Relaxed crystal structures

BiAl2AsO6 (R3), relaxed in r2SCAN+rVV10:
{"group": "R3", "cell": {"a": 4.862, "c": 19.061}, "sites": [["Bi", "3a", 0, 0, 0.3905], ["As", "3a", 0, 0, 0.597], ["Al", "3a", 0, 0, 0.1666], ["Al", "3a", 0, 0, 0.8334], ["O", "9b", 0.3667, 0.0002, 0.4474], ["O", "9b", 0.6666, 0.0003, 0.5562]]}

BiAl2AsO6 (R3), relaxed in r2SCAN:
{"group": "R3", "cell": {"a": 4.87, "c": 19.799}, "sites": [["Bi", "3a", 0, 0, 0.394], ["As", "3a", 0, 0, 0.5925], ["Al", "3a", 0, 0, 0.1659], ["Al", "3a", 0, 0, 0.8326], ["O", "9b", 0.3671, 0.0002, 0.4483], ["O", "9b", 0.6674, 0.0002, 0.5531]]}

BiAl2AsO6 (P-1), relaxed in r2SCAN+rVV10:
{"group": "P-1", "cell": {"a": 8.445, "b": 4.846, "c": 6.902, "alpha": 69.71, "beta": 98.74, "gamma": 90}, "sites": [["Bi", "2i", 0.2889, 0.0816, 0.3369], ["As", "2i", 0.2139, 0.3902, 0.7234], ["Al", "2i", 0.5819, 0.2468, -0.0081], ["Al", "2i", 0.9151, 0.2466, -0.0076], ["O", "2i", 0.2718, 0.5381, 0.1726], ["O", "2i", 0.4587, 0.9893, 0.1723], ["O", "2i", 0.0829, 0.9899, 0.1701], ["O", "2i", 0.2317, 0.9988, 0.8512], ["O", "2i", 0.3947, 0.5006, 0.8463], ["O", "2i", 0.0664, 0.5003, 0.8474]]}

BiAl2AsO6 (P-3), relaxed in r2SCAN+rVV10:
{"group": "P-3", "cell": {"a": 4.868, "c": 12.926}, "sites": [["Bi", "2d", "1/3", "2/3", 0.101], ["As", "2d", "1/3", "2/3", 0.4026], ["Al", "2c", 0, 0, 0.2599], ["Al", "2d", "1/3", "2/3", 0.7399], ["O", "6g", 0.7061, 0.6665, 0.1781], ["O", "6g", 0.0036, 0.6671, 0.3378]]}

BiAl2AsO6 (P-3), relaxed in r2SCAN+rVV10:
{"group": "P-3", "cell": {"a": 4.866, "c": 25.941}, "sites": [["Bi", "2d", "1/3", "2/3", 0.0504], ["As", "2d", "1/3", "2/3", 0.2009], ["Al", "2c", 0, 0, 0.1296], ["Al", "2d", "1/3", "2/3", 0.8704], ["O", "6g", 0.7061, 0.6666, 0.0888], ["O", "6g", 0.0033, 0.6668, 0.1685], ["Bi", "2d", "1/3", "2/3", 0.6989], ["As", "2d", "1/3", "2/3", 0.5486], ["Al", "2c", 0, 0, 0.3803], ["Al", "2d", "1/3", "2/3", 0.3804], ["O", "6g", 0.0389, 0.3333, 0.3396], ["O", "6g", 0.3365, 0.333, 0.4192]]}

BiAl2SbO6 (R3), relaxed in r2SCAN+rVV10:
{"group": "R3", "cell": {"a": 4.92, "c": 20.066}, "sites": [["Bi", "3a", 0, 0, 0.3935], ["Sb", "3a", 0, 0, 0.5954], ["Al", "3a", 0, 0, 0.1632], ["Al", "3a", 0, 0, 0.8298], ["O", "9b", 0.3651, 0.0002, 0.4458], ["O", "9b", 0.6477, 0, 0.5493]]}

BiAl2SbO6 (P-1), relaxed in r2SCAN+rVV10:
{"group": "P-1", "cell": {"a": 8.527, "b": 4.916, "c": 7.243, "alpha": 70.32, "beta": 100.77, "gamma": 90.01}, "sites": [["Bi", "2i", 0.2982, 0.0934, 0.3135], ["Sb", "2i", 0.2025, 0.395, 0.7079], ["Al", "2i", 0.5825, 0.2491, 0.9966], ["Al", "2i", 0.9157, 0.2491, 0.9967], ["O", "2i", 0.2756, 0.5386, 0.1599], ["O", "2i", 0.4598, 0.9907, 0.1597], ["O", "2i", 0.0901, 0.9913, 0.1585], ["O", "2i", 0.2263, 0.9754, 0.8499], ["O", "2i", 0.4, 0.504, 0.8481], ["O", "2i", 0.0514, 0.5038, 0.8489]]}

BiAl2SbO6 (Pcc2), relaxed in r2SCAN+rVV10:
{"group": "Pcc2", "cell": {"a": 5.263, "b": 4.991, "c": 9.77}, "sites": [["Bi", "2a", 0, 0, 0.113], ["Sb", "2c", 0.5, 0, 0.8942], ["Al", "2b", 0, 0.5, 0.3519], ["Al", "2d", 0.5, 0.5, 0.6394], ["O", "4e", 0.7556, 0.3896, 0.2412], ["O", "4e", 0.8492, 0.2328, 0.9424], ["O", "4e", 0.6415, 0.7661, 0.0433]]}

BiAl2SbO6 (P63), relaxed in r2SCAN+rVV10:
{"group": "P6_3", "cell": {"a": 4.92, "c": 13.356}, "sites": [["Bi", "2b", "1/3", "2/3", 0.0955], ["Sb", "2b", "1/3", "2/3", 0.3988], ["Al", "2a", 0, 0, 0.2504], ["Al", "2b", "1/3", "2/3", 0.7501], ["O", "6c", 0.6985, 0.6671, 0.1741], ["O", "6c", 0.9808, 0.6664, 0.3296]]}
